Relaxed structures: Fm-3m TiC(100) on P63/mmc Lu(0001)

8 cells of TiC(100) on 7 of Lu(0001), with [01-1] along [1-100]; the film is strained by +0.1% and −0.9% in the plane and +0.4% along its normal. The learned potential PET-MAD placed the film on the substrate, for up to three pairs of terminations. DFT then relaxed up to 6 Å on each side of the interface, with the rest of the substrate held and the rest of the film rigid, and the same atoms of each slab alone.

The interface (48 C, 35 Lu and 48 Ti atoms), relaxed in r2SCAN+rVV10:
131
Lattice="0 6.0619 0 -12.2494 -3.0309 0 0 0 38.4" pbc="T T F"
Lu -10.502 -2.031 7.215
Lu -8.753 1 7.215
Lu -5.253 1 7.215
Lu -1.753 1 7.215
Lu -7.003 4.031 7.215
Lu -3.503 4.031 7.215
Lu -0.003 4.031 7.215
Lu -8.752 -1.01 9.841
Lu -5.252 -1.01 9.841
Lu -10.502 2.021 9.841
Lu -7.002 2.021 9.841
Lu -3.502 2.021 9.841
Lu -0.003 2.021 9.841
Lu -1.752 5.052 9.841
Lu -10.499 -2.021 12.555
Lu -8.75 1.01 12.555
Lu -5.25 1.01 12.555
Lu -1.75 1.01 12.555
Lu -7 4.041 12.555
Lu -3.5 4.041 12.555
Lu 0 4.041 12.555
Lu -8.783 -0.969 15.248
Lu -5.264 -0.981 15.239
Lu -10.461 2.061 15.25
Lu -1.732 5.081 15.239
Lu -6.974 2.048 15.259
Lu -3.496 2.046 15.268
Lu -0.019 2.047 15.258
Lu -10.628 -2.131 18.032
Lu -12.093 0.901 18.014
Lu -8.613 0.901 18.031
Lu -7.152 3.933 18.013
Lu -3.502 3.948 18.036
Lu -5.198 0.953 18.059
Lu -1.79 0.954 18.061
C -5.024 3.893 20.095
C -1.948 3.894 20.089
C -11.124 0.869 20.231
C -8.097 3.9 20.235
C -11.157 -2.162 20.344
C -8.065 0.868 20.341
C -5.011 0.868 20.399
C -1.96 0.869 20.401
Ti -9.607 -0.647 20.519
Ti -6.538 -0.629 20.521
Ti -3.484 -0.616 20.537
Ti -9.614 2.384 20.519
Ti -6.548 2.369 20.52
Ti -3.486 2.358 20.525
Ti -0.425 2.37 20.52
Ti -0.432 5.434 20.522
Ti -11.133 -2.162 22.618
C -6.546 -0.656 22.562
C -3.486 -0.66 22.564
C -9.61 -0.646 22.564
Ti -11.148 0.869 22.63
Ti -8.088 0.869 22.617
Ti -5.024 0.871 22.623
Ti -1.948 0.871 22.623
C -9.611 2.385 22.564
C -6.547 2.395 22.564
C -3.485 2.399 22.567
C -0.424 2.396 22.565
Ti -8.073 3.9 22.63
C -0.425 5.406 22.562
Ti -5.015 3.898 22.653
Ti -1.957 3.899 22.654
C -11.145 -2.162 24.742
C -11.138 0.869 24.738
C -8.076 0.869 24.742
C -5.015 0.869 24.748
C -1.956 0.869 24.749
C -8.083 3.9 24.738
C -5.019 3.9 24.737
C -1.953 3.9 24.737
Ti -9.61 -0.647 24.761
Ti -6.551 -0.641 24.765
Ti -3.486 -0.639 24.772
Ti -9.611 2.384 24.761
Ti -6.551 2.379 24.765
Ti -3.486 2.377 24.77
Ti -0.42 2.379 24.766
Ti -0.421 5.421 24.766
Ti -11.142 -2.161 26.914
C -9.61 -0.648 26.922
C -6.548 -0.648 26.922
C -3.486 -0.648 26.922
Ti -11.142 0.87 26.914
Ti -8.08 0.87 26.914
Ti -5.017 0.87 26.914
Ti -1.955 0.87 26.914
C -9.61 2.383 26.922
C -6.548 2.383 26.922
C -3.486 2.383 26.922
C -0.423 2.383 26.922
Ti -8.08 3.901 26.914
Ti -5.017 3.901 26.914
Ti -1.955 3.901 26.914
C -0.423 5.414 26.922
C -11.143 -2.163 29.079
Ti -9.611 -0.646 29.061
Ti -6.548 -0.645 29.061
Ti -3.486 -0.645 29.061
C -11.143 0.868 29.079
C -8.08 0.868 29.079
C -5.018 0.868 29.079
C -1.956 0.868 29.079
Ti -9.611 2.385 29.061
Ti -6.548 2.385 29.061
Ti -3.486 2.385 29.061
Ti -0.424 2.385 29.061
C -8.08 3.898 29.079
C -5.018 3.899 29.079
C -1.956 3.898 29.079
Ti -0.424 5.416 29.061
Ti -11.142 -2.162 31.155
Ti -11.142 0.869 31.155
Ti -8.08 0.869 31.155
Ti -5.018 0.869 31.155
Ti -1.955 0.869 31.155
Ti -8.08 3.9 31.155
Ti -5.018 3.9 31.155
Ti -1.955 3.9 31.155
C -9.611 -0.647 31.257
C -6.548 -0.647 31.257
C -3.486 -0.647 31.257
C -9.611 2.384 31.257
C -6.548 2.384 31.257
C -3.486 2.384 31.257
C -0.424 2.384 31.257
C -0.424 5.415 31.257

The strained slab of Fm-3m TiC(100) alone (48 C and 48 Ti atoms), relaxed in r2SCAN+rVV10:
96
Lattice="0 6.0619 0 -12.2494 -3.0309 0 0 0 24" pbc="T T F"
C -11.14 -2.168 6.561
C -11.14 0.863 6.56
C -8.077 0.863 6.561
C -5.015 0.863 6.561
C -1.953 0.863 6.561
C -8.077 3.894 6.56
C -5.015 3.894 6.561
C -1.952 3.894 6.561
Ti -9.608 -0.652 6.665
Ti -6.546 -0.652 6.665
Ti -3.483 -0.652 6.665
Ti -9.608 2.379 6.665
Ti -6.546 2.379 6.665
Ti -3.483 2.379 6.665
Ti -0.421 2.379 6.665
Ti -0.421 5.41 6.665
C -9.608 -0.652 8.744
C -6.546 -0.652 8.744
C -3.483 -0.652 8.744
C -9.608 2.379 8.744
C -6.546 2.379 8.744
C -3.484 2.379 8.744
C -0.421 2.379 8.744
C -0.421 5.41 8.744
Ti -11.139 -2.167 8.776
Ti -11.139 0.864 8.776
Ti -8.077 0.864 8.776
Ti -5.015 0.864 8.777
Ti -1.952 0.864 8.777
Ti -8.077 3.894 8.777
Ti -5.015 3.894 8.777
Ti -1.952 3.894 8.777
C -11.139 -2.168 10.908
Ti -9.608 -0.652 10.926
Ti -6.546 -0.652 10.926
Ti -3.483 -0.652 10.926
C -11.139 0.863 10.908
C -8.077 0.863 10.908
C -5.015 0.863 10.909
C -1.952 0.863 10.909
Ti -9.608 2.379 10.926
Ti -6.546 2.379 10.926
Ti -3.483 2.379 10.926
Ti -0.421 2.379 10.926
C -8.077 3.894 10.908
C -5.015 3.894 10.908
C -1.952 3.894 10.908
Ti -0.421 5.41 10.926
Ti -11.139 -2.166 13.081
C -9.608 -0.654 13.089
C -6.545 -0.654 13.089
C -3.483 -0.654 13.089
Ti -11.139 0.865 13.081
Ti -8.077 0.865 13.081
Ti -5.015 0.865 13.081
Ti -1.952 0.865 13.081
C -9.608 2.377 13.089
C -6.545 2.377 13.089
C -3.483 2.377 13.089
C -0.421 2.377 13.089
Ti -8.077 3.896 13.081
Ti -5.015 3.896 13.081
Ti -1.952 3.896 13.081
C -0.421 5.408 13.089
C -11.14 -2.169 15.246
Ti -9.608 -0.651 15.229
Ti -6.546 -0.651 15.229
Ti -3.484 -0.651 15.229
C -11.14 0.862 15.246
C -8.078 0.862 15.246
C -5.016 0.862 15.246
C -1.953 0.862 15.246
Ti -9.608 2.38 15.229
Ti -6.546 2.38 15.229
Ti -3.484 2.38 15.229
Ti -0.421 2.38 15.229
C -8.078 3.893 15.246
C -5.016 3.893 15.246
C -1.953 3.893 15.246
Ti -0.421 5.411 15.229
Ti -11.14 -2.168 17.322
Ti -11.14 0.863 17.322
Ti -8.078 0.863 17.322
Ti -5.015 0.863 17.322
Ti -1.953 0.863 17.322
Ti -8.078 3.894 17.322
Ti -5.015 3.894 17.322
Ti -1.953 3.894 17.322
C -9.608 -0.653 17.425
C -6.546 -0.653 17.425
C -3.483 -0.653 17.425
C -9.608 2.378 17.425
C -6.546 2.378 17.425
C -3.483 2.378 17.425
C -0.421 2.378 17.425
C -0.421 5.409 17.425
